Relaxed structures: P-3m1 MgCl2(0001) on I-42d CuAlTe2(103)

12 cells of MgCl2(0001) on 2 of CuAlTe2(103), with [1-100] along [010]; the film is strained by −0.2% and −3.9% in the plane and +2.8% along its normal. The learned potential PET-MAD placed the film on the substrate, for up to three pairs of terminations. DFT then relaxed up to 6 Å on each side of the interface, with the rest of the substrate held and the rest of the film rigid, and the same atoms of each slab alone.

The interface (24 Al, 96 Cl, 24 Cu, 48 Mg and 48 Te atoms), relaxed in r2SCAN+rVV10:
240
Lattice="6.0173 0 0 0 21.6546 0 0 0 57.6" pbc="T T F"
Te 1.397 9.537 7.26
Te 4.405 20.365 7.26
Te 1.445 5.44 7.85
Te 4.453 16.267 7.85
Cu 2.523 7.644 8.524
Cu 5.532 18.471 8.524
Te 1.476 1.235 8.763
Te 4.485 12.062 8.763
Cu 2.894 10.008 9.303
Cu 5.903 20.835 9.303
Al 2.328 3.642 9.358
Al 0.044 9.999 9.364
Al 5.337 14.47 9.358
Al 3.052 20.826 9.364
Te 4.637 7.777 9.938
Te 1.628 18.604 9.938
Cu 0.356 5.501 10.143
Cu 3.364 16.328 10.143
Te 4.558 3.654 10.729
Te 1.549 14.481 10.729
Cu 0.112 1.483 10.954
Cu 3.121 12.31 10.954
Te 1.502 10.383 11.595
Te 4.511 21.21 11.595
Al 3.035 8.252 11.948
Al 0.026 19.079 11.948
Te 1.451 6.178 12.381
Te 4.459 17.005 12.381
Al 3.009 4.098 12.796
Al 0 14.925 12.796
Te 1.504 1.974 13.182
Te 4.513 12.801 13.182
Cu 0 10.766 13.627
Cu 3.009 21.593 13.627
Te 4.566 8.686 14.043
Te 1.558 19.513 14.043
Cu 0 6.606 14.458
Cu 3.009 17.433 14.458
Te 4.513 4.571 14.903
Te 1.504 15.398 14.903
Al 0 2.446 15.289
Al 3.009 13.274 15.289
Te 4.459 0.367 15.705
Te 1.451 11.194 15.705
Al 3.009 9.114 16.12
Al 0 19.941 16.12
Te 1.504 6.99 16.506
Te 4.513 17.817 16.506
Cu 3.009 4.955 16.951
Cu 0 15.782 16.951
Te 1.558 2.875 17.366
Te 4.566 13.702 17.366
Cu 3.009 0.795 17.782
Cu 0 11.622 17.782
Te 4.513 9.587 18.227
Te 1.504 20.414 18.227
Al 0 7.463 18.613
Al 3.009 18.29 18.613
Te 4.459 5.383 19.028
Te 1.451 16.21 19.028
Al 0 3.303 19.443
Al 3.009 14.13 19.443
Te 4.513 1.179 19.829
Te 1.504 12.006 19.829
Cu 3.009 9.971 20.274
Cu 0 20.798 20.274
Te 1.558 7.891 20.69
Te 4.566 18.718 20.69
Cu 3.023 5.816 21.14
Cu 0.018 16.646 21.14
Te 1.51 3.769 21.57
Te 4.533 14.594 21.563
Al 3.039 1.653 21.934
Al 0.043 12.477 21.94
Te 4.454 10.422 22.325
Te 1.436 21.252 22.329
Al 0.037 8.406 22.805
Al 3.039 19.237 22.799
Te 4.644 6.154 23.116
Te 1.639 16.982 23.114
Cu 0.139 4.131 23.75
Cu 3.174 14.975 23.742
Te 4.577 2.068 24.021
Te 1.609 12.905 24.008
Cu 3.114 10.799 24.497
Cu 0.082 21.623 24.49
Al 2.592 6.513 24.619
Al 5.595 17.335 24.607
Te 1.465 8.789 24.97
Te 4.465 19.608 24.964
Al 2.44 2.241 25.52
Al 5.499 13.081 25.51
Te 1.444 4.623 25.943
Te 4.47 15.445 25.946
Te 1.376 0.341 26.635
Te 4.516 11.125 26.589
Cl 3.11 4.104 29.746
Cl 0.094 5.922 29.734
Cl 3.095 7.735 29.733
Cl 3.092 14.927 29.745
Cl 0.095 16.743 29.724
Cl 3.109 18.56 29.733
Cl 3.141 0.513 29.808
Cl 0.097 2.32 29.779
Cl 0.079 9.54 29.782
Cl 3.057 11.334 29.841
Cl 0.076 13.13 29.777
Cl 0.098 20.355 29.769
Mg 1.088 4.117 31.15
Mg 4.091 5.924 31.127
Mg 1.077 7.729 31.142
Mg 1.075 14.939 31.147
Mg 4.089 16.748 31.122
Mg 1.091 18.552 31.137
Mg 1.099 0.511 31.163
Mg 4.111 2.315 31.192
Mg 4.079 9.528 31.178
Mg 1.061 11.331 31.215
Mg 4.076 13.138 31.182
Mg 4.107 20.354 31.175
Cl 2.077 5.924 32.532
Cl 5.076 7.712 32.546
Cl 5.075 14.959 32.545
Cl 2.076 16.748 32.529
Cl 5.091 18.532 32.541
Cl 5.11 0.503 32.58
Cl 2.082 2.324 32.568
Cl 5.089 4.139 32.555
Cl 2.064 9.502 32.584
Cl 5.067 11.335 32.595
Cl 2.059 13.162 32.586
Cl 2.083 20.344 32.557
Cl 3.038 0.507 35.669
Cl 0.029 2.311 35.669
Cl 3.038 4.116 35.669
Cl 0.029 5.92 35.669
Cl 3.038 7.725 35.669
Cl 0.029 9.53 35.669
Cl 3.038 11.334 35.669
Cl 0.029 13.139 35.669
Cl 3.038 14.943 35.669
Cl 0.029 16.748 35.669
Cl 3.038 18.552 35.669
Cl 0.029 20.357 35.669
Mg 1.022 0.508 37.068
Mg 4.03 2.312 37.068
Mg 1.022 4.117 37.068
Mg 4.03 5.921 37.068
Mg 1.022 7.726 37.068
Mg 4.03 9.53 37.068
Mg 1.022 11.335 37.068
Mg 4.03 13.139 37.068
Mg 1.022 14.944 37.068
Mg 4.03 16.748 37.068
Mg 1.022 18.553 37.068
Mg 4.03 20.358 37.068
Cl 5.022 0.507 38.466
Cl 2.013 2.311 38.466
Cl 5.022 4.116 38.466
Cl 2.013 5.92 38.466
Cl 5.022 7.725 38.466
Cl 2.013 9.53 38.466
Cl 5.022 11.334 38.466
Cl 2.013 13.139 38.466
Cl 5.022 14.943 38.466
Cl 2.013 16.748 38.466
Cl 5.022 18.552 38.466
Cl 2.013 20.357 38.466
Cl 3.038 0.507 41.675
Cl 0.029 2.311 41.675
Cl 3.038 4.116 41.675
Cl 0.029 5.92 41.675
Cl 3.038 7.725 41.675
Cl 0.029 9.53 41.675
Cl 3.038 11.334 41.675
Cl 0.029 13.139 41.675
Cl 3.038 14.943 41.675
Cl 0.029 16.748 41.675
Cl 3.038 18.552 41.675
Cl 0.029 20.357 41.675
Mg 1.022 0.508 43.073
Mg 4.03 2.312 43.073
Mg 1.022 4.117 43.073
Mg 4.03 5.921 43.073
Mg 1.022 7.726 43.073
Mg 4.03 9.53 43.073
Mg 1.022 11.335 43.073
Mg 4.03 13.139 43.073
Mg 1.022 14.944 43.073
Mg 4.03 16.748 43.073
Mg 1.022 18.553 43.073
Mg 4.03 20.358 43.073
Cl 5.022 0.507 44.472
Cl 2.013 2.311 44.472
Cl 5.022 4.116 44.472
Cl 2.013 5.92 44.472
Cl 5.022 7.725 44.472
Cl 2.013 9.53 44.472
Cl 5.022 11.334 44.472
Cl 2.013 13.139 44.472
Cl 5.022 14.943 44.472
Cl 2.013 16.748 44.472
Cl 5.022 18.552 44.472
Cl 2.013 20.357 44.472
Cl 2.974 0.507 47.583
Cl 5.983 2.312 47.583
Cl 2.974 4.116 47.583
Cl 5.983 5.921 47.583
Cl 2.974 7.725 47.583
Cl 5.983 9.53 47.583
Cl 2.974 11.334 47.583
Cl 5.983 13.139 47.583
Cl 2.974 14.944 47.583
Cl 5.983 16.748 47.583
Cl 2.974 18.553 47.583
Cl 5.983 20.357 47.583
Mg 0.957 0.508 48.973
Mg 3.966 2.313 48.973
Mg 0.957 4.117 48.973
Mg 3.966 5.922 48.973
Mg 0.957 7.726 48.973
Mg 3.966 9.531 48.973
Mg 0.957 11.335 48.973
Mg 3.966 13.14 48.973
Mg 0.957 14.944 48.973
Mg 3.966 16.749 48.973
Mg 0.957 18.554 48.973
Mg 3.966 20.358 48.973
Cl 4.959 0.508 50.376
Cl 1.95 2.313 50.376
Cl 4.959 4.117 50.376
Cl 1.95 5.922 50.376
Cl 4.959 7.726 50.376
Cl 1.95 9.531 50.376
Cl 4.959 11.335 50.376
Cl 1.95 13.14 50.376
Cl 4.959 14.944 50.376
Cl 1.95 16.749 50.376
Cl 4.959 18.554 50.376
Cl 1.95 20.358 50.376

The strained slab of P-3m1 MgCl2(0001) alone (96 Cl and 48 Mg atoms), relaxed in r2SCAN+rVV10:
144
Lattice="6.0173 0 0 0 21.6546 0 0 0 33.6" pbc="T T F"
Cl 3.116 0.507 6.501
Cl 0.107 2.309 6.503
Cl 3.118 4.114 6.501
Cl 0.109 5.917 6.502
Cl 3.114 7.722 6.502
Cl 0.106 9.527 6.502
Cl 3.114 11.331 6.503
Cl 0.104 13.139 6.503
Cl 3.114 14.942 6.503
Cl 0.105 16.746 6.503
Cl 3.115 18.549 6.503
Cl 0.11 20.354 6.502
Mg 1.099 0.507 7.906
Mg 4.108 2.312 7.905
Mg 1.097 4.117 7.904
Mg 4.106 5.919 7.902
Mg 1.098 7.723 7.905
Mg 4.106 9.529 7.905
Mg 1.095 11.333 7.905
Mg 4.104 13.138 7.905
Mg 1.095 14.943 7.905
Mg 4.106 16.748 7.907
Mg 1.097 18.551 7.906
Mg 4.106 20.356 7.905
Cl 5.102 0.502 9.299
Cl 2.091 2.312 9.297
Cl 5.099 4.115 9.296
Cl 2.091 5.921 9.298
Cl 5.097 7.721 9.295
Cl 2.089 9.53 9.296
Cl 5.097 11.333 9.299
Cl 2.087 13.138 9.297
Cl 5.096 14.941 9.299
Cl 2.09 16.744 9.299
Cl 5.098 18.553 9.299
Cl 2.088 20.356 9.299
Cl 3.035 0.506 12.393
Cl 0.026 2.311 12.393
Cl 3.035 4.116 12.393
Cl 0.026 5.92 12.393
Cl 3.035 7.725 12.393
Cl 0.026 9.529 12.393
Cl 3.035 11.334 12.393
Cl 0.026 13.138 12.393
Cl 3.035 14.943 12.393
Cl 0.026 16.747 12.393
Cl 3.035 18.552 12.393
Cl 0.026 20.357 12.393
Mg 1.019 0.507 13.791
Mg 4.027 2.312 13.791
Mg 1.019 4.116 13.791
Mg 4.027 5.921 13.791
Mg 1.019 7.726 13.791
Mg 4.027 9.53 13.791
Mg 1.019 11.335 13.791
Mg 4.027 13.139 13.791
Mg 1.019 14.944 13.791
Mg 4.027 16.748 13.791
Mg 1.019 18.553 13.791
Mg 4.027 20.357 13.791
Cl 5.019 0.506 15.189
Cl 2.01 2.311 15.189
Cl 5.019 4.116 15.189
Cl 2.01 5.92 15.189
Cl 5.019 7.725 15.189
Cl 2.01 9.529 15.189
Cl 5.019 11.334 15.189
Cl 2.01 13.138 15.189
Cl 5.019 14.943 15.189
Cl 2.01 16.747 15.189
Cl 5.019 18.552 15.189
Cl 2.01 20.357 15.189
Cl 3.035 0.506 18.399
Cl 0.026 2.311 18.399
Cl 3.035 4.116 18.399
Cl 0.026 5.92 18.399
Cl 3.035 7.725 18.399
Cl 0.026 9.529 18.399
Cl 3.035 11.334 18.399
Cl 0.026 13.138 18.399
Cl 3.035 14.943 18.399
Cl 0.026 16.747 18.399
Cl 3.035 18.552 18.399
Cl 0.026 20.357 18.399
Mg 1.019 0.507 19.797
Mg 4.027 2.312 19.797
Mg 1.019 4.116 19.797
Mg 4.027 5.921 19.797
Mg 1.019 7.726 19.797
Mg 4.027 9.53 19.797
Mg 1.019 11.335 19.797
Mg 4.027 13.139 19.797
Mg 1.019 14.944 19.797
Mg 4.027 16.748 19.797
Mg 1.019 18.553 19.797
Mg 4.027 20.357 19.797
Cl 5.019 0.506 21.195
Cl 2.01 2.311 21.195
Cl 5.019 4.116 21.195
Cl 2.01 5.92 21.195
Cl 5.019 7.725 21.195
Cl 2.01 9.529 21.195
Cl 5.019 11.334 21.195
Cl 2.01 13.138 21.195
Cl 5.019 14.943 21.195
Cl 2.01 16.747 21.195
Cl 5.019 18.552 21.195
Cl 2.01 20.357 21.195
Cl 2.971 0.507 24.306
Cl 5.98 2.311 24.306
Cl 2.971 4.116 24.306
Cl 5.98 5.92 24.306
Cl 2.971 7.725 24.306
Cl 5.98 9.53 24.306
Cl 2.971 11.334 24.306
Cl 5.98 13.139 24.306
Cl 2.971 14.943 24.306
Cl 5.98 16.748 24.306
Cl 2.971 18.552 24.306
Cl 5.98 20.357 24.306
Mg 0.954 0.508 25.696
Mg 3.963 2.312 25.696
Mg 0.954 4.117 25.696
Mg 3.963 5.922 25.696
Mg 0.954 7.726 25.696
Mg 3.963 9.531 25.696
Mg 0.954 11.335 25.696
Mg 3.963 13.14 25.696
Mg 0.954 14.944 25.696
Mg 3.963 16.749 25.696
Mg 0.954 18.553 25.696
Mg 3.963 20.358 25.696
Cl 4.956 0.508 27.099
Cl 1.948 2.312 27.099
Cl 4.956 4.117 27.099
Cl 1.948 5.922 27.099
Cl 4.956 7.726 27.099
Cl 1.948 9.531 27.099
Cl 4.956 11.335 27.099
Cl 1.948 13.14 27.099
Cl 4.956 14.944 27.099
Cl 1.948 16.749 27.099
Cl 4.956 18.553 27.099
Cl 1.948 20.358 27.099

The interface (24 Al, 96 Cl, 24 Cu, 48 Mg and 48 Te atoms), relaxed in r2SCAN+rVV10:
240
Lattice="6.0173 0 0 0 21.6546 0 0 0 57.6" pbc="T T F"
Te 1.378 0.343 7.271
Te 4.387 11.17 7.271
Te 4.44 6.945 8.164
Te 1.431 17.773 8.164
Al 5.437 9.341 8.521
Al 2.428 20.169 8.521
Te 4.505 2.772 9.141
Te 1.496 13.599 9.141
Cu 0.205 0.694 9.493
Al 5.596 5.061 9.472
Cu 3.213 11.521 9.493
Al 2.587 15.888 9.472
Te 1.544 9.521 10.044
Te 4.553 20.349 10.044
Cu 3.125 7.452 10.347
Cu 0.116 18.279 10.347
Te 1.629 5.407 10.98
Te 4.637 16.235 10.98
Al 3.04 3.16 11.266
Al 0.031 13.988 11.266
Te 1.439 1.139 11.718
Te 4.448 11.966 11.718
Al 0.028 9.921 12.142
Al 3.037 20.748 12.142
Te 4.518 7.807 12.509
Te 1.509 18.634 12.509
Cu 0 5.75 12.961
Cu 3.009 16.577 12.961
Te 4.566 3.67 13.377
Te 1.558 14.497 13.377
Cu 0 1.59 13.792
Cu 3.009 12.417 13.792
Te 1.504 10.382 14.237
Te 4.513 21.209 14.237
Al 3.009 8.258 14.623
Al 0 19.085 14.623
Te 1.451 6.178 15.039
Te 4.459 17.005 15.039
Al 3.009 4.098 15.454
Al 0 14.925 15.454
Te 1.504 1.974 15.84
Te 4.513 12.801 15.84
Cu 0 10.766 16.285
Cu 3.009 21.593 16.285
Te 4.566 8.686 16.701
Te 1.558 19.513 16.701
Cu 0 6.606 17.116
Cu 3.009 17.433 17.116
Te 4.513 4.571 17.561
Te 1.504 15.398 17.561
Al 0 2.446 17.947
Al 3.009 13.274 17.947
Te 4.459 0.367 18.362
Te 1.451 11.194 18.362
Al 3.009 9.114 18.778
Al 0 19.941 18.778
Te 1.504 6.99 19.164
Te 4.513 17.817 19.164
Cu 3.009 4.955 19.608
Cu 0 15.782 19.608
Te 1.558 2.875 20.024
Te 4.566 13.702 20.024
Cu 3.009 0.795 20.439
Cu 0 11.622 20.439
Te 4.513 9.587 20.884
Te 1.504 20.414 20.884
Al 0 7.463 21.27
Al 3.009 18.29 21.27
Te 4.456 5.398 21.697
Te 1.434 16.23 21.703
Al 0.041 3.337 22.119
Al 3.035 14.17 22.107
Te 4.537 1.21 22.449
Te 1.525 12.038 22.442
Cu 5.991 20.812 22.933
Cu 2.986 9.994 22.951
Te 1.576 7.839 23.357
Te 4.583 18.67 23.364
Cu 3.324 5.883 23.959
Cu 0.236 16.669 23.952
Te 1.561 3.853 24.186
Te 4.526 14.652 24.203
Al 3.107 1.722 24.595
Al 0.083 12.542 24.581
Al 5.457 7.881 24.832
Te 4.61 10.336 24.928
Al 2.497 18.764 24.909
Te 1.564 21.196 24.932
Cu 5.514 4.11 25.631
Cu 2.464 14.849 25.673
Cu 2.724 11.334 26.049
Cu 5.847 0.57 26.262
Te 4.316 6.235 26.293
Te 1.325 17.034 26.251
Te 4.24 2.266 26.807
Te 1.182 12.996 26.83
Cl 2.906 5.076 29.808
Cl 5.935 6.902 29.797
Cl 2.921 8.725 29.786
Cl 5.925 10.535 29.822
Cl 2.892 15.895 29.833
Cl 5.899 17.713 29.801
Cl 2.892 19.528 29.768
Cl 5.894 21.353 29.797
Cl 2.859 1.472 29.893
Cl 5.917 3.291 29.857
Cl 2.928 12.33 29.894
Cl 5.889 14.139 29.909
Mg 3.888 3.292 31.242
Mg 0.895 5.102 31.223
Mg 3.905 6.904 31.173
Mg 0.902 8.714 31.189
Mg 3.914 10.508 31.236
Mg 0.882 15.936 31.25
Mg 3.883 17.725 31.183
Mg 0.872 19.531 31.165
Mg 3.878 21.32 31.209
Mg 0.866 1.481 31.27
Mg 0.892 12.319 31.265
Mg 3.892 14.131 31.305
Cl 4.868 1.471 32.633
Cl 1.873 3.306 32.645
Cl 4.886 5.114 32.608
Cl 1.896 6.912 32.59
Cl 4.902 8.691 32.596
Cl 1.888 10.492 32.626
Cl 4.877 15.965 32.648
Cl 1.876 17.753 32.595
Cl 4.879 19.528 32.581
Cl 1.859 21.299 32.612
Cl 4.899 12.3 32.669
Cl 1.871 14.134 32.672
Cl 2.837 1.49 35.733
Cl 5.845 3.295 35.733
Cl 2.837 5.099 35.733
Cl 5.845 6.904 35.733
Cl 2.837 8.708 35.733
Cl 5.845 10.513 35.733
Cl 2.837 12.317 35.733
Cl 5.845 14.122 35.733
Cl 2.837 15.927 35.733
Cl 5.845 17.731 35.733
Cl 2.837 19.536 35.733
Cl 5.845 21.34 35.733
Mg 0.82 1.491 37.132
Mg 3.829 3.296 37.132
Mg 0.82 5.1 37.132
Mg 3.829 6.905 37.132
Mg 0.82 8.709 37.132
Mg 3.829 10.514 37.132
Mg 0.82 12.318 37.132
Mg 3.829 14.123 37.132
Mg 0.82 15.927 37.132
Mg 3.829 17.732 37.132
Mg 0.82 19.536 37.132
Mg 3.829 21.341 37.132
Cl 4.821 1.49 38.53
Cl 1.812 3.295 38.53
Cl 4.821 5.099 38.53
Cl 1.812 6.904 38.53
Cl 4.821 8.708 38.53
Cl 1.812 10.513 38.53
Cl 4.821 12.318 38.53
Cl 1.812 14.122 38.53
Cl 4.821 15.927 38.53
Cl 1.812 17.731 38.53
Cl 4.821 19.536 38.53
Cl 1.812 21.34 38.53
Cl 2.837 1.49 41.739
Cl 5.845 3.295 41.739
Cl 2.837 5.099 41.739
Cl 5.845 6.904 41.739
Cl 2.837 8.708 41.739
Cl 5.845 10.513 41.739
Cl 2.837 12.317 41.739
Cl 5.845 14.122 41.739
Cl 2.837 15.927 41.739
Cl 5.845 17.731 41.739
Cl 2.837 19.536 41.739
Cl 5.845 21.34 41.739
Mg 0.82 1.491 43.137
Mg 3.829 3.296 43.137
Mg 0.82 5.1 43.137
Mg 3.829 6.905 43.137
Mg 0.82 8.709 43.137
Mg 3.829 10.514 43.137
Mg 0.82 12.318 43.137
Mg 3.829 14.123 43.137
Mg 0.82 15.927 43.137
Mg 3.829 17.732 43.137
Mg 0.82 19.536 43.137
Mg 3.829 21.341 43.137
Cl 4.821 1.49 44.536
Cl 1.812 3.295 44.536
Cl 4.821 5.099 44.536
Cl 1.812 6.904 44.536
Cl 4.821 8.708 44.536
Cl 1.812 10.513 44.536
Cl 4.821 12.318 44.536
Cl 1.812 14.122 44.536
Cl 4.821 15.927 44.536
Cl 1.812 17.731 44.536
Cl 4.821 19.536 44.536
Cl 1.812 21.34 44.536
Cl 2.773 1.49 47.647
Cl 5.782 3.295 47.647
Cl 2.773 5.1 47.647
Cl 5.782 6.904 47.647
Cl 2.773 8.709 47.647
Cl 5.782 10.513 47.647
Cl 2.773 12.318 47.647
Cl 5.782 14.122 47.647
Cl 2.773 15.927 47.647
Cl 5.782 17.731 47.647
Cl 2.773 19.536 47.647
Cl 5.782 21.34 47.647
Mg 0.756 1.492 49.037
Mg 3.764 3.296 49.037
Mg 0.756 5.101 49.037
Mg 3.764 6.905 49.037
Mg 0.756 8.71 49.037
Mg 3.764 10.514 49.037
Mg 0.756 12.319 49.037
Mg 3.764 14.123 49.037
Mg 0.756 15.928 49.037
Mg 3.764 17.732 49.037
Mg 0.756 19.537 49.037
Mg 3.764 21.341 49.037
Cl 4.758 1.492 50.44
Cl 1.749 3.296 50.44
Cl 4.758 5.101 50.44
Cl 1.749 6.905 50.44
Cl 4.758 8.71 50.44
Cl 1.749 10.514 50.44
Cl 4.758 12.319 50.44
Cl 1.749 14.123 50.44
Cl 4.758 15.928 50.44
Cl 1.749 17.732 50.44
Cl 4.758 19.537 50.44
Cl 1.749 21.341 50.44
